Relaxed structures: F-43m AlAs(110) on P21/c Ca3WO6(001)

3 cells of AlAs(110) on 2 of Ca3WO6(001), with [001] along [100]; the film is strained by −2.6% and −3.3% in the plane and +1.9% along its normal. The learned potential PET-MAD placed the film on the substrate, for up to three pairs of terminations. DFT then relaxed up to 6 Å on each side of the interface, with the rest of the substrate held and the rest of the film rigid, and the same atoms of each slab alone.

The interface (27 Al, 27 As, 30 Ca, 60 O and 10 W atoms), relaxed in r2SCAN+rVV10:
154
Lattice="5.5181 0 0 0 11.6228 0 0 0 51.2" pbc="T T F"
O 0.948 4.418 6.876
O 0.948 10.23 6.876
O 1.636 1.131 7.406
Ca 2.792 3.073 7.446
O 1.636 6.942 7.406
Ca 2.792 8.884 7.446
W 0.288 5.799 7.845
W 0.288 11.61 7.845
O 4.601 1.487 8.039
O 4.601 7.299 8.039
O 4.194 4.713 8.151
O 4.194 10.525 8.151
Ca 3.065 0.414 9.506
O 0.895 5.412 9.516
Ca 3.065 6.225 9.506
O 0.895 11.223 9.516
Ca 5.452 3.156 9.565
Ca 5.452 8.967 9.565
O 2.243 2.666 9.75
O 2.243 8.477 9.75
O 3.798 4.499 11.045
O 3.798 10.31 11.045
O 4.402 1.844 11.126
O 4.402 7.655 11.126
W 2.839 2.919 11.56
Ca 0.091 5.791 11.634
W 2.839 8.73 11.56
Ca 0.091 11.603 11.634
O 1.284 3.922 11.982
O 1.284 9.733 11.982
O 1.936 1.302 12.144
O 1.936 7.113 12.144
O 3.485 3.217 13.372
O 3.485 9.028 13.372
Ca 0.178 2.558 13.521
Ca 0.178 8.369 13.521
Ca 2.752 5.464 13.617
Ca 2.752 11.275 13.617
O 4.964 0.311 13.766
O 4.964 6.122 13.766
O 0.994 4.208 14.995
O 0.994 10.019 14.995
O 1.647 1.016 15.157
O 1.647 6.827 15.157
W 0.073 0 15.561
Ca 2.833 2.906 15.561
W 0.073 5.811 15.561
Ca 2.833 8.717 15.561
O 4.019 4.796 15.965
O 4.019 10.607 15.965
O 4.671 1.604 16.127
O 4.671 7.415 16.127
O 0.702 5.5 17.356
O 0.702 11.312 17.356
Ca 2.913 0.348 17.504
Ca 2.913 6.159 17.504
Ca 5.487 3.253 17.601
Ca 5.487 9.065 17.601
O 2.18 2.595 17.75
O 2.18 8.406 17.75
O 3.729 4.51 18.978
O 3.729 10.321 18.978
O 4.381 1.89 19.14
O 4.381 7.701 19.14
Ca 0.049 0 19.544
W 2.808 2.906 19.544
Ca 0.049 5.811 19.544
W 2.808 8.717 19.544
O 1.235 3.922 19.949
O 1.235 9.733 19.949
O 1.887 1.302 20.111
O 1.887 7.113 20.111
O 3.435 3.19 21.338
O 3.416 9.044 21.36
Ca 0.121 2.544 21.461
Ca 2.714 5.462 21.52
Ca 0.127 8.378 21.472
Ca 2.694 11.29 21.603
O 4.895 6.15 21.667
O 4.946 0.278 21.783
O 0.995 4.231 22.807
O 0.904 9.961 23.02
O 1.6 6.867 23.085
O 1.601 1.03 23.203
Ca 2.741 2.937 23.528
W 0.035 5.791 23.457
Ca 2.811 8.735 23.571
W 0.013 11.615 23.621
O 4.006 4.718 23.812
O 3.938 10.635 24.047
O 4.585 7.377 24.062
O 4.603 1.606 24.18
O 0.652 5.418 25.15
Ca 2.758 6.051 25.121
O 0.753 11.226 25.291
Ca 2.787 0.53 25.381
Ca 0.141 8.967 25.393
Ca 5.412 3.349 25.583
O 2.106 2.932 25.91
O 2.04 7.999 26.007
Al 2.65 3.399 27.551
As 3.946 5.497 27.622
Al 2.61 7.649 27.645
As 4.261 1.596 27.777
As 4.172 9.457 27.808
Al 3.052 11.354 28.559
As 1.282 3.604 29.662
Al 5.252 5.488 29.666
As 1.257 7.393 29.712
Al 5.381 1.709 29.914
Al 5.377 9.317 29.893
As 1.203 11.326 30.014
Al 2.537 3.613 31.802
As 4.04 5.499 31.822
Al 2.546 7.396 31.816
As 3.985 1.673 31.896
As 3.995 9.338 31.892
Al 2.636 11.312 31.959
Al 5.338 1.627 33.909
As 1.245 3.565 33.909
Al 5.338 5.502 33.909
As 1.245 7.44 33.909
Al 5.338 9.376 33.909
As 1.245 11.314 33.909
As 4.004 1.628 35.95
Al 2.579 3.565 35.95
As 4.004 5.502 35.95
Al 2.579 7.439 35.95
As 4.004 9.377 35.95
Al 2.579 11.313 35.95
Al 5.338 1.627 37.991
As 1.245 3.565 37.991
Al 5.338 5.502 37.991
As 1.245 7.44 37.991
Al 5.338 9.376 37.991
As 1.245 11.314 37.991
Al 2.601 3.566 40
Al 2.601 7.441 40
Al 2.601 11.315 40
As 4.036 1.629 40.054
As 4.036 5.503 40.054
As 4.036 9.378 40.054
As 1.245 3.562 42.028
As 1.245 7.437 42.028
As 1.245 11.311 42.028
Al 5.324 1.625 42.173
Al 5.324 5.499 42.173
Al 5.324 9.374 42.173
Al 3.032 3.566 43.638
Al 3.032 7.44 43.638
Al 3.032 11.314 43.638
As 4.209 1.627 44.358
As 4.209 5.501 44.358
As 4.209 9.375 44.358

The strained slab of F-43m AlAs(110) alone (27 Al and 27 As atoms), relaxed in r2SCAN+rVV10:
54
Lattice="5.5181 0 0 0 11.6228 0 0 0 30.24" pbc="T T F"
As 4.199 1.603 6.698
As 4.199 5.476 6.699
As 4.199 9.352 6.699
Al 3.006 3.54 7.405
Al 3.006 7.414 7.406
Al 3.006 11.289 7.406
Al 5.314 1.603 8.892
Al 5.314 5.477 8.892
Al 5.314 9.351 8.892
As 1.236 3.54 9.029
As 1.236 7.414 9.029
As 1.236 11.289 9.029
As 4.031 1.603 11.007
As 4.031 5.477 11.007
As 4.031 9.351 11.007
Al 2.592 3.54 11.063
Al 2.592 7.414 11.063
Al 2.592 11.289 11.063
Al 5.334 1.601 13.078
As 1.241 3.539 13.077
Al 5.334 5.476 13.078
As 1.241 7.414 13.077
Al 5.334 9.35 13.078
As 1.241 11.288 13.077
As 4 1.602 15.118
Al 2.575 3.539 15.119
As 4 5.476 15.118
Al 2.575 7.413 15.119
As 4 9.351 15.118
Al 2.575 11.287 15.119
Al 5.334 1.601 17.16
As 1.241 3.539 17.159
Al 5.334 5.476 17.16
As 1.241 7.414 17.159
Al 5.334 9.35 17.16
As 1.241 11.288 17.159
As 4.032 1.603 19.223
Al 2.597 3.54 19.169
As 4.032 5.477 19.223
Al 2.597 7.414 19.169
As 4.032 9.352 19.223
Al 2.597 11.289 19.169
As 1.241 3.536 21.196
As 1.241 7.41 21.196
As 1.241 11.285 21.196
Al 5.32 1.599 21.341
Al 5.32 5.473 21.341
Al 5.32 9.348 21.341
Al 3.028 3.54 22.807
Al 3.028 7.414 22.807
Al 3.028 11.288 22.807
As 4.205 1.601 23.526
As 4.205 5.475 23.526
As 4.205 9.349 23.526

The interface (27 Al, 27 As, 30 Ca, 60 O and 10 W atoms), relaxed in r2SCAN+rVV10:
154
Lattice="5.5181 0 0 0 11.6228 0 0 0 50.4" pbc="T T F"
O 0.672 5.48 6.686
O 0.672 11.291 6.686
Ca 2.68 0.311 7.027
O 2.389 2.595 7.008
Ca 2.68 6.123 7.027
O 2.389 8.407 7.008
Ca 0.253 3.37 7.051
Ca 0.253 9.181 7.051
O 3.769 4.553 8.303
O 3.769 10.365 8.303
O 4.558 1.985 8.486
O 4.558 7.796 8.486
Ca 0.073 0.022 8.814
W 2.929 2.909 8.809
Ca 0.073 5.834 8.814
W 2.929 8.72 8.809
O 1.299 3.881 9.191
O 1.299 9.692 9.191
O 2.031 1.234 9.291
O 2.031 7.046 9.291
O 3.476 3.202 10.637
O 3.476 9.013 10.637
Ca 0.183 2.562 10.763
Ca 0.183 8.374 10.763
Ca 2.757 5.456 10.861
Ca 2.757 11.267 10.861
O 4.964 0.319 11.021
O 4.964 6.131 11.021
O 0.994 4.208 12.239
O 0.994 10.019 12.239
O 1.647 1.016 12.401
O 1.647 6.827 12.401
W 0.073 0 12.805
Ca 2.833 2.906 12.805
W 0.073 5.811 12.805
Ca 2.833 8.717 12.805
O 4.019 4.796 13.209
O 4.019 10.607 13.209
O 4.671 1.604 13.371
O 4.671 7.415 13.371
O 0.702 5.5 14.6
O 0.702 11.312 14.6
Ca 2.913 0.348 14.748
Ca 2.913 6.159 14.748
Ca 5.487 3.253 14.845
Ca 5.487 9.065 14.845
O 2.18 2.595 14.994
O 2.18 8.406 14.994
O 3.729 4.51 16.222
O 3.729 10.321 16.222
O 4.381 1.89 16.384
O 4.381 7.701 16.384
Ca 0.049 0 16.789
W 2.808 2.906 16.789
Ca 0.049 5.811 16.789
W 2.808 8.717 16.789
O 1.235 3.922 17.193
O 1.235 9.733 17.193
O 1.887 1.302 17.355
O 1.887 7.113 17.355
O 3.436 3.217 18.583
O 3.436 9.028 18.583
Ca 0.129 2.558 18.732
Ca 0.129 8.369 18.732
Ca 2.703 5.464 18.829
Ca 2.703 11.275 18.829
O 4.915 0.311 18.977
O 4.915 6.122 18.977
O 0.945 4.208 20.206
O 0.945 10.019 20.206
O 1.605 6.824 20.334
O 1.586 1.036 20.371
Ca 2.755 2.912 20.732
Ca 2.79 8.699 20.733
W 0.003 0.006 20.774
W 0.06 5.835 20.789
O 3.943 10.601 21.128
O 4.551 1.628 21.233
O 4.004 4.76 21.202
O 4.624 7.405 21.317
O 0.685 5.522 22.601
O 0.57 11.438 22.553
Ca 2.819 0.33 22.672
Ca 5.35 3.258 22.651
Ca 3.012 6.101 22.76
Ca 5.438 9.12 22.801
O 2.03 8.219 22.874
O 1.958 2.657 23.095
O 3.784 10.281 23.932
O 4.227 1.731 24.041
O 3.914 4.319 24.183
O 4.186 7.63 24.193
W 2.711 8.873 24.482
W 2.874 2.854 24.68
O 1.24 9.921 24.659
Ca 5.44 0.083 25.036
Ca 0.172 6.033 24.994
O 1.946 1.198 25.439
O 1.77 4.035 25.716
O 1.866 7.597 25.686
Al 2.594 0.588 27.047
As 3.782 10.028 26.986
As 4.196 2.379 27.1
As 4.062 6.091 27.319
Al 2.541 7.909 27.33
Al 2.587 4.218 27.351
As 1.122 0.344 29.051
Al 5.145 10.032 29.056
As 1.081 8.11 29.239
Al 5.269 2.308 29.271
As 1.181 4.215 29.312
Al 5.245 6.127 29.36
Al 2.413 0.319 31.192
As 3.922 10.06 31.204
As 3.883 2.243 31.264
Al 2.512 4.209 31.315
As 3.861 6.185 31.329
Al 2.456 8.148 31.256
As 1.131 0.35 33.301
Al 5.224 2.287 33.301
As 1.131 4.224 33.301
Al 5.224 6.161 33.301
As 1.131 8.099 33.301
Al 5.224 10.035 33.301
Al 2.465 0.35 35.343
As 3.89 2.287 35.342
Al 2.465 4.224 35.343
As 3.89 6.162 35.342
Al 2.465 8.098 35.343
As 3.89 10.036 35.342
As 1.131 0.35 37.383
Al 5.224 2.287 37.383
As 1.131 4.224 37.383
Al 5.224 6.161 37.383
As 1.131 8.099 37.383
Al 5.224 10.035 37.383
Al 2.487 0.351 39.392
As 3.922 2.288 39.447
Al 2.487 4.226 39.392
As 3.922 6.163 39.447
Al 2.487 8.1 39.392
As 3.922 10.037 39.447
As 1.131 0.347 41.42
As 1.131 4.221 41.42
As 1.131 8.096 41.42
Al 5.21 2.284 41.565
Al 5.21 6.159 41.565
Al 5.21 10.033 41.565
Al 2.918 0.351 43.031
Al 2.918 4.225 43.031
Al 2.918 8.099 43.031
As 4.095 2.286 43.75
As 4.095 6.16 43.75
As 4.095 10.034 43.75
